Relaxed structures: In0.5625Al0.0625Ga0.375As/In0.1875Al0.8125As0.8125Sb0.1875 on InP(001)

Each layer is strained to the substrate's lattice, and an alloy is one quasirandom cell.

A superlattice of the two layers (Al21As43Ga7In20Sb5), relaxed in r2SCAN:
96
Lattice="8.3226 0 0 0 8.3226 0 0 0 35.0431" pbc="T T T"
In 4.19 0.008 0.71
In 0.01 4.219 0.731
Al 4.161 4.156 0.694
In 8.292 8.248 0.746
As 2.196 4.183 2.132
As 6.141 4.093 2.168
As 6.231 0.075 2.348
As 2.088 8.298 2.256
In 2.09 2.128 3.723
Ga 6.233 2.148 3.686
In 2.116 6.189 3.776
In 6.209 6.181 3.757
As 4.277 2.179 5.176
As 8.209 2.188 5.155
As 8.318 6.136 5.292
As 4.168 6.143 5.358
In 8.279 0.04 6.684
In 4.203 0.052 6.7
Ga 4.201 4.108 6.698
Ga 8.285 4.12 6.675
As 2.076 4.049 7.997
As 6.25 4.15 8.108
As 2.084 0.106 8.193
As 6.237 8.321 8.303
Ga 2.088 2.137 9.535
Ga 6.237 2.126 9.546
In 2.095 6.183 9.55
Ga 6.236 6.187 9.553
As 8.322 2.11 10.861
As 4.166 2.199 10.909
As 4.279 6.13 11.026
As 8.214 6.227 10.977
In 4.194 0.043 12.412
Al 4.21 4.123 12.437
In 8.275 0.051 12.467
In 8.265 4.123 12.501
As 2.2 4.154 13.813
As 2.095 0.005 13.942
As 6.109 4.044 14.001
As 6.207 0.124 14.071
In 2.136 2.131 15.447
In 2.126 6.19 15.424
Ga 6.171 2.102 15.52
In 6.189 6.23 15.466
As 8.242 2.132 16.844
As 0.014 6.206 16.926
As 4.224 2.113 17.059
As 4.138 6.218 17.084
In 0.08 0.032 18.386
Al 4.082 8.316 18.351
In 8.297 4.141 18.509
Al 4.177 4.179 18.468
As 2.213 0.002 19.92
As 2.197 4.172 19.919
Sb 6.131 8.313 19.945
As 6.118 4.195 19.994
Al 2.229 2.099 21.246
Al 2.138 6.234 21.303
Al 6.08 2.177 21.378
Al 6.202 6.173 21.456
Sb 0.032 2.022 22.674
As 0.051 6.289 22.669
As 4.108 2.117 22.831
As 4.119 6.211 22.806
Al 4.061 8.314 24.127
Al 4.131 4.174 24.232
Al 0.117 8.214 24.187
In 0.018 4.237 24.301
As 2.114 8.303 25.637
Sb 6.226 8.306 25.619
As 2.204 4.172 25.725
As 6.113 4.175 25.711
Al 2.12 2.08 27.017
Al 2.13 6.237 27.034
Al 6.192 2.158 27.116
Al 6.182 6.163 27.136
As 0.029 2.11 28.321
As 0.028 6.212 28.323
As 4.118 2.096 28.507
As 4.117 6.224 28.499
Al 4.07 8.303 29.821
In 0.095 0.001 29.866
In 0.039 4.16 29.943
Al 4.125 4.182 29.902
As 6.124 4.192 31.348
As 2.208 4.184 31.423
As 2.222 8.293 31.416
Sb 6.13 8.307 31.402
Al 2.244 2.084 32.715
Al 6.085 2.21 32.778
Al 2.147 6.229 32.828
Al 6.205 6.128 32.866
Sb 0.017 2.075 34.086
As 0.012 6.229 34.115
As 4.146 2.185 34.263
As 4.175 6.139 34.279
